Relaxed structures: P6/mmm BaAg5(0001) on Fm-3m Ag(111)

1 cell of BaAg5(0001) on 4 of Ag(111), with [2-1-10] along [10-1]; the film is strained by −0.9% and −0.9% in the plane and +1.0% along its normal. The learned potential PET-MAD placed the film on the substrate, for up to three pairs of terminations. DFT then relaxed up to 6 Å on each side of the interface, with the rest of the substrate held and the rest of the film rigid, and the same atoms of each slab alone.

The interface (35 Ag and 3 Ba atoms), relaxed in r2SCAN+rVV10:
38
Lattice="5.7737 0 0 -2.8869 5.0002 0 0 0 38.4" pbc="T T F"
Ag 0.001 1.666 7.503
Ag 2.888 1.666 7.503
Ag -1.442 4.166 7.503
Ag 1.445 4.166 7.503
Ag 1.445 2.496 9.862
Ag 4.332 2.496 9.862
Ag 0.001 4.996 9.862
Ag 2.888 4.996 9.862
Ag 1.443 0.833 12.212
Ag 4.33 0.833 12.212
Ag 0 3.334 12.212
Ag 2.887 3.334 12.212
Ag 0.011 1.66 14.566
Ag 2.898 1.659 14.552
Ag -1.432 4.161 14.551
Ag 1.453 4.161 14.553
Ag 1.472 2.507 16.918
Ag 4.319 2.506 16.919
Ag 0.01 4.994 16.887
Ag 2.895 4.971 16.918
Ag 1.454 0.826 19.195
Ag 4.332 0.826 19.207
Ag 0.006 3.335 19.208
Ba 2.891 3.33 21.202
Ag 2.869 0.009 21.503
Ag 0.025 1.65 21.494
Ag 1.445 0.831 23.774
Ag 4.333 0.831 23.758
Ag 0.002 3.329 23.758
Ag 0.003 1.663 26.055
Ba 2.89 3.33 26.055
Ag 0.003 4.997 26.055
Ag 1.454 0.837 28.337
Ag 4.335 0.833 28.344
Ag 0.007 3.331 28.343
Ag 2.881 0.002 30.624
Ag 0.006 1.676 30.626
Ba 2.887 3.338 30.895

The strained slab of P6/mmm BaAg5(0001) alone (15 Ag and 3 Ba atoms), relaxed in r2SCAN+rVV10:
18
Lattice="5.7737 0 0 -2.8869 5.0002 0 0 0 25.6" pbc="T T F"
Ag 1.444 0.831 6.964
Ag 4.33 0.831 6.971
Ag 0 3.331 6.97
Ba 2.887 3.331 9.01
Ag 2.87 0.007 9.231
Ag 0.017 1.654 9.231
Ag 1.445 0.831 11.5
Ag 4.332 0.83 11.49
Ag 0.002 3.33 11.49
Ag 0.003 1.663 13.793
Ba 2.89 3.33 13.793
Ag 0.003 4.996 13.793
Ag 1.454 0.836 16.075
Ag 4.335 0.833 16.082
Ag 0.007 3.33 16.08
Ag 2.881 0.001 18.362
Ag 0.007 1.675 18.363
Ba 2.888 3.338 18.633

The interface (35 Ag and 3 Ba atoms), relaxed in r2SCAN+rVV10:
38
Lattice="5.7737 0 0 -2.8869 5.0002 0 0 0 38.4" pbc="T T F"
Ag 0.001 1.666 7.516
Ag 2.888 1.666 7.516
Ag -1.442 4.166 7.516
Ag 1.445 4.166 7.516
Ag 1.445 2.496 9.875
Ag 4.332 2.496 9.875
Ag 0.001 4.996 9.875
Ag 2.888 4.996 9.875
Ag 1.443 0.833 12.225
Ag 4.33 0.833 12.225
Ag 0 3.334 12.225
Ag 2.887 3.334 12.225
Ag 0 1.698 14.562
Ag 2.888 1.666 14.637
Ag -1.419 4.149 14.559
Ag 1.416 4.153 14.558
Ag 5.767 0 16.726
Ag 2.879 0.003 17.048
Ag 1.442 2.504 17.048
Ag -1.441 2.511 17.052
Ag 2.893 1.671 19.378
Ag 0.016 3.337 19.384
Ba 0.013 0.002 19.771
Ag -1.433 2.499 21.744
Ag 1.46 2.498 21.747
Ag 0.013 4.998 21.742
Ag 2.905 1.665 24.046
Ag 0.016 3.33 24.046
Ba -2.872 4.998 24.115
Ag -1.425 2.497 26.346
Ag 1.462 2.497 26.346
Ag 0.018 4.997 26.346
Ag 2.905 1.668 28.613
Ag 0.023 3.335 28.615
Ba -2.868 4.999 28.765
Ag 2.9 0 30.883
Ag -1.43 2.499 30.883
Ag 1.458 2.502 30.884

The strained slab of P6/mmm BaAg5(0001) alone (15 Ag and 3 Ba atoms), relaxed in r2SCAN+rVV10:
18
Lattice="5.7737 0 0 -2.8869 5.0002 0 0 0 25.6" pbc="T T F"
Ba 0.018 0.002 6.956
Ag 2.896 1.672 7.25
Ag 0.028 3.331 7.25
Ag 2.905 0 9.513
Ag -1.425 2.5 9.513
Ag 1.461 2.5 9.509
Ag 2.892 1.672 11.799
Ag 0.03 3.325 11.799
Ba -2.869 4.999 11.769
Ag -1.425 2.497 14.099
Ag 1.462 2.497 14.099
Ag 0.018 4.997 14.099
Ag 2.905 1.668 16.366
Ag 0.023 3.335 16.367
Ba -2.868 4.999 16.517
Ag 2.9 0 18.635
Ag -1.43 2.499 18.635
Ag 1.458 2.502 18.636
